Relaxed surfaces of BaHfN2 (P4/nmm)

Miller indices refer to the conventional cell with roughly a = 4.1 Å, c = 8.3 Å. A slab's termination, or an adsorbate's site, needn't be the most stable one. Unless it was free, the lattice is the bulk crystal's, which may come from another functional.

A (100) slab (6 Ba, 6 Hf and 12 N atoms), relaxed in PBEsol:
24
Lattice="4.1062 0 0 0 8.3062 0 0 0 26.0655" pbc="T T F"
Ba 1.027 1.336 7.945
N 3.08 4.585 7.945
Hf 1.027 5.258 8.05
N 1.027 7.165 8.448
N 3.08 1.668 9.622
Hf 3.08 3.653 9.859
N 1.027 4.387 9.943
Ba 3.08 7.233 10.071
Ba 1.027 1.277 11.963
N 3.08 4.216 11.998
Hf 1.027 4.924 12.065
N 1.027 6.881 12.315
N 3.08 1.426 13.751
Hf 3.08 3.383 14
N 1.027 4.091 14.067
Ba 3.08 7.03 14.102
Ba 1.027 1.073 15.995
N 3.08 3.919 16.123
Hf 1.027 4.653 16.207
N 1.027 6.639 16.444
N 3.08 1.141 17.618
Hf 3.08 3.048 18.015
N 1.027 3.721 18.12
Ba 3.08 6.97 18.121

A (111) slab (8 Ba, 8 Hf and 16 N atoms), relaxed in PBEsol:
32
Lattice="5.807 0 0 2.9035 8.7991 0 0 0 26.2946" pbc="T T F"
Hf 5.807 3.07 8.091
N 5.807 4.931 8.705
Ba 2.904 5.192 8.761
N 1.388 2.163 9.133
N 4.419 2.163 9.133
Ba 5.807 7.555 9.441
N 2.904 7.717 9.701
Hf 5.807 0.85 10.221
Hf 2.904 2.257 10.597
N 2.904 4.143 11.21
Ba 5.807 4.223 11.399
N 1.45 1.085 11.791
N 4.357 1.085 11.791
N 5.807 6.888 12.104
Ba 2.904 6.671 12.205
Hf 5.807 8.72 12.864
Hf 5.807 1.214 13.43
Ba 2.904 3.262 14.089
N 5.807 3.045 14.191
N 1.453 0.049 14.503
N 4.354 0.049 14.503
Ba 5.807 5.71 14.895
N 2.904 5.79 15.084
Hf 2.904 7.676 15.698
Hf 2.904 0.284 16.073
N 2.904 2.216 16.593
Ba 5.807 2.378 16.854
N 4.419 7.771 17.162
N 7.195 7.771 17.162
Ba 2.904 4.742 17.533
N 5.807 5.002 17.589
Hf 5.807 6.864 18.204

A (101) slab (6 Ba, 6 Hf and 12 N atoms), relaxed in PBEsol:
24
Lattice="4.1062 0 0 0 9.2658 0 0 0 26.1174" pbc="T T F"
Ba 1.027 5.792 8.077
N 1.027 2.262 8.423
Hf 3.08 2.747 8.757
N 3.08 4.685 9.344
N 1.027 7.957 9.454
Hf 1.027 0.619 9.908
N 3.08 1.349 10.266
Ba 3.08 7.131 10.905
Ba 1.027 3.975 11.567
N 1.027 0.517 12.102
Hf 3.08 1.159 12.417
N 1.027 6.423 12.997
N 3.08 3.01 13.12
Hf 1.027 8.274 13.701
N 3.08 8.916 14.015
Ba 3.08 5.458 14.551
Ba 1.027 2.302 15.213
N 1.027 8.084 15.851
Hf 3.08 8.814 16.209
N 3.08 1.476 16.663
N 1.027 4.748 16.773
Hf 1.027 6.686 17.361
N 3.08 7.171 17.695
Ba 3.08 3.641 18.04

A (221) slab (16 Ba, 16 Hf and 32 N atoms), relaxed in PBEsol:
64
Lattice="5.807 0 0 2.9035 16.8643 0 0 0 27.2407" pbc="T T F"
N 1.242 3.263 8.152
Hf 2.866 12.631 8.206
N 2.848 14.559 8.513
Ba 5.749 14.787 8.523
Ba 5.756 0.41 8.823
N 2.645 0.478 9.156
Hf 2.683 2.452 9.273
N 7.297 11.894 9.393
N 4.27 11.959 9.399
Hf 5.916 4.074 9.578
Ba 2.903 6.285 9.816
N 6.001 6.04 9.991
Ba 5.828 8.682 10.181
N 2.9 8.839 10.469
N 4.329 3.059 10.606
Hf 2.897 10.824 10.681
Hf 5.795 12.247 10.836
N 1.437 3.083 10.851
N 5.803 14.2 11.148
Ba 2.882 14.309 11.284
N 5.765 0.193 11.676
Ba 5.766 16.782 11.758
Hf 5.776 2.111 12.078
N 4.348 11.294 12.197
N 7.261 11.301 12.197
Hf 2.927 3.551 12.295
N 2.944 5.502 12.525
Ba 5.843 5.777 12.678
N 5.814 8.412 13.023
Ba 2.917 8.21 13.081
Hf 5.809 10.343 13.452
N 1.455 2.587 13.635
N 4.352 2.596 13.606
Hf 2.901 11.704 13.789
N 2.897 13.635 14.218
Ba 5.794 13.837 14.16
Ba 2.868 16.27 14.563
N 5.766 16.545 14.716
Hf 2.88 1.632 14.945
N 7.257 10.746 15.044
N 4.362 10.753 15.043
Hf 5.838 3.071 15.162
Ba 2.945 5.265 15.483
N 5.849 4.99 15.564
Ba 5.828 7.738 15.957
N 2.907 7.847 16.093
N 4.37 2.1 16.389
Hf 2.916 9.8 16.405
N 1.478 2.124 16.634
Hf 5.814 11.223 16.56
N 5.81 13.208 16.772
Ba 2.882 13.365 17.06
N 8.516 16.007 17.25
Ba 5.808 15.762 17.425
Hf 5.698 1.108 17.663
N 4.441 10.088 17.842
N 7.221 10.153 17.848
Hf 3.124 2.731 17.968
N 3.162 4.704 18.084
Ba 5.858 4.773 18.417
Ba 2.961 7.26 18.717
N 5.862 7.488 18.728
Hf 5.845 9.416 19.035
N 4.565 1.92 19.088

A (311) slab (18 Ba, 18 Hf and 36 N atoms), relaxed in PBEsol:
72
Lattice="9.2658 0 0 -3.8067 11.7816 0 0 0 27.1267" pbc="T T F"
Hf -0.834 8.005 8.022
Ba 7.731 1.441 8.367
N 4.301 0.339 8.545
N 7.065 6.66 8.527
N 0.917 7.439 8.56
Ba 3.336 6.385 8.737
N 0.799 0.566 8.968
Hf -1.275 11.336 9.078
Hf 6.714 4.718 9.324
Ba 1.946 9.799 9.542
N -1.394 9.225 9.568
N 5.157 3.392 9.674
N -0.906 3.709 9.672
Ba 1.577 2.826 9.923
N 4.405 8.358 10.032
Hf 6.266 7.751 10.241
Hf 4.814 1.333 10.27
N 6.601 0.517 10.691
Ba 0.23 6.212 10.853
N 6.161 5.718 11.033
N -0.671 11.702 11.017
N 2.761 5.265 11.093
Ba 5.189 11.141 11.132
Hf 4.477 4.333 11.491
Hf -0.832 9.678 11.759
N 0.967 8.933 12.015
Ba 7.662 2.815 12.129
N 4.158 2.356 12.245
N -2.364 8.232 12.239
N 0.898 1.821 12.496
Ba 3.37 7.716 12.466
Hf 2.642 0.951 12.808
Hf 6.658 6.207 13.066
Ba 2.033 11.254 13.318
N -0.846 5.403 13.403
N 5.057 4.83 13.547
N -1.418 10.657 13.579
N 4.485 10.084 13.724
Ba 1.607 4.233 13.809
Hf 6.247 9.28 14.061
Hf 4.804 2.754 14.318
N 6.548 1.884 14.631
Ba 0.27 7.771 14.661
N 3.288 1.349 14.882
N 6.004 7.255 14.888
Ba -0.216 0.891 14.997
N 2.672 6.554 15.111
Hf 4.472 5.809 15.367
Hf -0.838 11.154 15.636
Ba 7.716 4.346 15.994
N 0.878 10.222 16.034
N 4.31 3.785 16.109
N -2.522 9.769 16.094
Ba 3.41 9.275 16.274
N 0.845 3.188 16.435
Hf 2.632 2.372 16.856
Hf 6.639 7.736 16.886
N -0.765 7.129 17.094
Ba 5.87 0.879 17.203
N 2.289 0.313 17.453
N 4.545 11.778 17.455
Ba 1.693 5.688 17.585
N 5.033 6.263 17.559
Hf -3.075 10.769 17.803
Hf 4.914 4.151 18.049
N 6.647 3.139 18.159
Ba 0.304 9.102 18.39
N 3.145 3.366 18.581
N 2.722 8.048 18.566
N 5.84 8.827 18.6
Ba -0.285 2.264 18.76
Hf 4.474 7.482 19.105

A (211) slab (12 Ba, 12 Hf and 24 N atoms), relaxed in PBEsol:
48
Lattice="9.1817 0 0 -3.6727 8.5068 0 0 0 26.2049" pbc="T T F"
Ba 5.034 1.923 8.019
Hf -1.531 4.368 8.409
N 2.762 4.686 8.389
N 7.615 2.47 8.795
N 1.677 8.024 8.797
N 5.966 5.034 9.12
Hf 1.444 6.036 9.05
Ba 4.196 8.281 9.326
Ba 1.322 2.435 9.677
N -0.427 5.285 9.847
Hf 4.048 4.635 9.985
N 4.079 2.684 10.408
N -2.372 8.244 10.477
Hf -2.351 6.291 10.72
N 2.253 5.714 10.911
Ba 4.075 0.102 11.108
Ba 6.823 2.75 11.497
N 5.032 5.782 11.729
Hf 0.456 5.075 11.912
N 6.966 0.1 12.114
N 0.484 3.132 12.193
Hf 3.25 6.668 12.507
N -1.372 5.956 12.596
Ba 0.461 0.486 12.911
Ba 3.212 3.081 13.294
N 1.372 6.119 13.609
Hf 5.932 5.406 13.698
N 3.189 0.436 14.012
N 5.888 3.468 14.091
Hf -0.456 6.999 14.293
N 4.15 6.292 14.476
Ba 6.031 0.817 14.708
Ba -0.403 3.465 15.097
N -2.253 6.36 15.294
Hf 2.351 5.783 15.485
N 2.372 3.831 15.728
N 8.776 0.884 15.797
Hf 5.133 7.439 16.22
N 0.427 6.789 16.358
Ba 2.351 1.133 16.528
Ba 4.985 3.793 16.879
N 3.216 7.04 17.085
Hf -1.444 6.039 17.155
N 5.24 1.098 17.41
N -1.677 4.051 17.408
N -2.762 7.389 17.816
Hf 1.531 7.707 17.796
Ba 7.821 1.645 18.186
